Relaxed crystal structures

KBe2F5 (P31m), relaxed in r2SCAN+rVV10:
{"group": "P31m", "cell": {"a": 4.745, "c": 4.874}, "sites": [["K", "1a", 0, 0, 0.583], ["Be", "2b", "1/3", "2/3", 0.1297], ["F", "2b", "1/3", "2/3", 0.4324], ["F", "3c", 0.3906, 0, 0.0097]]}

Al2ClF5 (Cmcm), relaxed in r2SCAN+rVV10:
{"group": "Cmcm", "cell": {"a": 3.6, "b": 26.392, "c": 5.339}, "sites": [["Al", "4c", 0, 0.0462, 0.25], ["Al", "4c", 0, 0.8652, 0.25], ["Cl", "4c", 0, 0.7868, 0.25], ["F", "4c", 0, 0.5447, 0.25], ["F", "4c", 0, 0.3751, 0.25], ["F", "4a", 0, 0, 0], ["F", "8f", 0, 0.0956, 0.4803]]}

Sc2ClF5 (Cmmm), relaxed in r2SCAN+rVV10:
{"group": "Cmmm", "cell": {"a": 20.786, "b": 7.811, "c": 4.017}, "sites": [["Sc", "4g", 0.088, 0, 0], ["Sc", "4e", 0.25, 0.25, 0], ["Cl", "4i", 0, 0.2188, 0], ["F", "8p", 0.1566, 0.1802, 0], ["F", "4g", 0.2732, 0, 0], ["F", "4h", 0.0914, 0, 0.5], ["F", "4f", 0.25, 0.25, 0.5]]}

Sc2ClF5 (P2/m), relaxed in r2SCAN+rVV10:
{"group": "P2/m", "cell": {"a": 12.136, "b": 4.015, "c": 5.902, "beta": 86.88}, "sites": [["Sc", "1a", 0, 0, 0], ["Sc", "2m", 0.2796, 0, 1.0282], ["Sc", "1g", 0.5, 0, 0.5], ["Cl", "2m", 0.1532, 0, 0.7007], ["F", "2m", 0.1307, 0, 0.1955], ["F", "2m", 0.4062, 0, 0.7937], ["F", "2m", 0.3684, 0, 0.3054], ["F", "1b", 0, 0.5, 0], ["F", "2n", 0.2851, 0.5, 1.0344], ["F", "1h", 0.5, 0.5, 0.5]]}

Sc2ClF5 (Amm2), relaxed in r2SCAN+rVV10:
{"group": "Amm2", "cell": {"a": 4.014, "b": 25.055, "c": 6.018}, "sites": [["Sc", "4d", 0, 0.0634, 0], ["Sc", "4d", 0, 0.1985, 0.9425], ["Cl", "4d", 0, 0.1373, 0.2787], ["F", "2a", 0, 0, 0.2098], ["F", "2a", 0, 0, 0.7907], ["F", "4d", 0, 0.1266, 0.7933], ["F", "4d", 0, 0.2598, 0.1581], ["F", "4e", 0.5, 0.0628, 0.9913], ["F", "4e", 0.5, 0.2008, 0.9367]]}

Sc2ClF5 (Pm), relaxed in r2SCAN+rVV10:
{"group": "Pm", "cell": {"a": 12.988, "b": 4.014, "c": 6.011, "beta": 74.55}, "sites": [["Sc", "1a", 0.1256, 0, 0.9495], ["Sc", "1a", 0.8726, 0, 0.051], ["Sc", "1a", 0.3965, 0, 0.749], ["Sc", "1a", 0.603, 0, 0.1317], ["Cl", "1a", 0.2705, 0, 0.1523], ["Cl", "1a", 0.7207, 0, 0.4078], ["F", "1a", 0.9908, 0, 0.2144], ["F", "1a", 0.0073, 0, 0.7867], ["F", "1a", 0.2543, 0, 0.6751], ["F", "1a", 0.7491, 0, 0.9073], ["F", "1a", 0.5184, 0, 0.897], ["F", "1a", 0.4791, 0, 0.4156], ["F", "1b", 0.1242, 0.5, 0.9455], ["F", "1b", 0.8738, 0.5, 0.0383], ["F", "1b", 0.4017, 0.5, 0.7413], ["F", "1b", 0.5991, 0.5, 0.1268]]}

Sc2ClF5 (C2/m), relaxed in r2SCAN+rVV10:
{"group": "C2/m", "cell": {"a": 10.035, "b": 4.003, "c": 13.244, "beta": 70.39}, "sites": [["Sc", "4i", -0.0239, 0, 0.1258], ["Sc", "4i", -0.0125, 0, 0.3828], ["Cl", "4i", 0.178, 0, 0.2043], ["F", "4i", 0.1298, 0, 0.9779], ["F", "4i", 0.8694, 0, 0.2866], ["F", "4i", 0.1336, 0, 0.4603], ["F", "4i", 0.4924, 0, 0.1238], ["F", "4i", 0.4789, 0, 0.3872]]}

Ti2ClF5 (C2/m), relaxed in r2SCAN+rVV10:
{"group": "C2/m", "cell": {"a": 10.516, "b": 3.909, "c": 12.605, "beta": 74.18}, "sites": [["Ti", "4i", 1.0107, 0, 0.1218], ["Ti", "4i", 1.0132, 0, 0.374], ["Cl", "4i", 0.1906, 0, 0.2066], ["F", "4i", 0.1207, 0, 0.9699], ["F", "4i", 0.895, 0, 0.276], ["F", "4i", 0.1225, 0, 0.4767], ["F", "4i", 0.5056, 0, 0.1226], ["F", "4i", 0.5053, 0, 0.3763]]}

V2ClF5 (C2/m), relaxed in r2SCAN+rVV10:
{"group": "C2/m", "cell": {"a": 10.471, "b": 3.836, "c": 12.361, "beta": 75.51}, "sites": [["V", "4i", 1.0165, 0, 0.1193], ["V", "4i", 1.0181, 0, 0.3743], ["Cl", "4i", 0.1915, 0, 0.2095], ["F", "4i", 0.1207, 0, 0.9705], ["F", "4i", 0.9053, 0, 0.2716], ["F", "4i", 0.1218, 0, 0.4798], ["F", "4i", 0.5081, 0, 0.1209], ["F", "4i", 0.5076, 0, 0.3768]]}

Sc2ClF5 (Amm2), relaxed in r2SCAN+rVV10:
{"group": "Amm2", "cell": {"a": 4.014, "b": 12.069, "c": 6.031}, "sites": [["Sc", "4d", 0, 0.1418, 0], ["Cl", "2a", 0, 0, 0.3074], ["F", "2a", 0, 0, 0.8249], ["F", "4d", 0, 0.2639, 0.2262], ["F", "4e", 0.5, 0.147, 0.9951]]}

Ti2ClF5 (Amm2), relaxed in r2SCAN+rVV10:
{"group": "Amm2", "cell": {"a": 3.907, "b": 24.356, "c": 5.878}, "sites": [["Ti", "4d", 0, 0.064, 0], ["Ti", "4d", 0, 0.1978, 0.9623], ["Cl", "4d", 0, 0.1356, 0.2868], ["F", "2a", 0, 0, 0.2071], ["F", "2a", 0, 0, 0.7873], ["F", "4d", 0, 0.1275, 0.7929], ["F", "4d", 0, 0.2594, 0.1705], ["F", "4e", 0.5, 0.0634, 0.9913], ["F", "4e", 0.5, 0.1989, 0.9509]]}

Sc2ClF5 (Imm2), relaxed in r2SCAN+rVV10:
{"group": "Imm2", "cell": {"a": 5.772, "b": 8.404, "c": 5.257}, "sites": [["Sc", "4d", 0, 0.2662, 0], ["Cl", "2a", 0, 0, 0.2141], ["F", "2b", 0, 0.5, 0.9143], ["F", "8e", 0.2412, 0.1921, 0.7507]]}

Sc2ClF5 (Amm2), relaxed in r2SCAN+rVV10:
{"group": "Amm2", "cell": {"a": 4.014, "b": 13.533, "c": 11.677}, "sites": [["Sc", "4d", 0, 0.1455, 0.156], ["Sc", "4d", 0, 0.1449, 0.817], ["Cl", "4d", 0, 0.1741, 0.368], ["F", "4d", 0, 0.295, 0.1591], ["F", "2a", 0, 0, 0.1851], ["F", "2a", 0, 0, 0.7782], ["F", "4d", 0, 0.1197, -0.0137], ["F", "4e", 0.5, 0.147, 0.1481], ["F", "4e", 0.5, 0.1393, 0.815]]}

ScF3 (Cmmm), relaxed in r2SCAN+rVV10:
{"group": "Cmmm", "cell": {"a": 11.149, "b": 13.34, "c": 4.022}, "sites": [["Sc", "8p", 0.1778, 0.1464, 0], ["F", "4g", 0.2203, 0, 0], ["F", "4i", 0, 0.1209, 0], ["F", "8p", 0.1537, 0.2977, 0], ["F", "8q", 0.1759, 0.1437, 0.5]]}
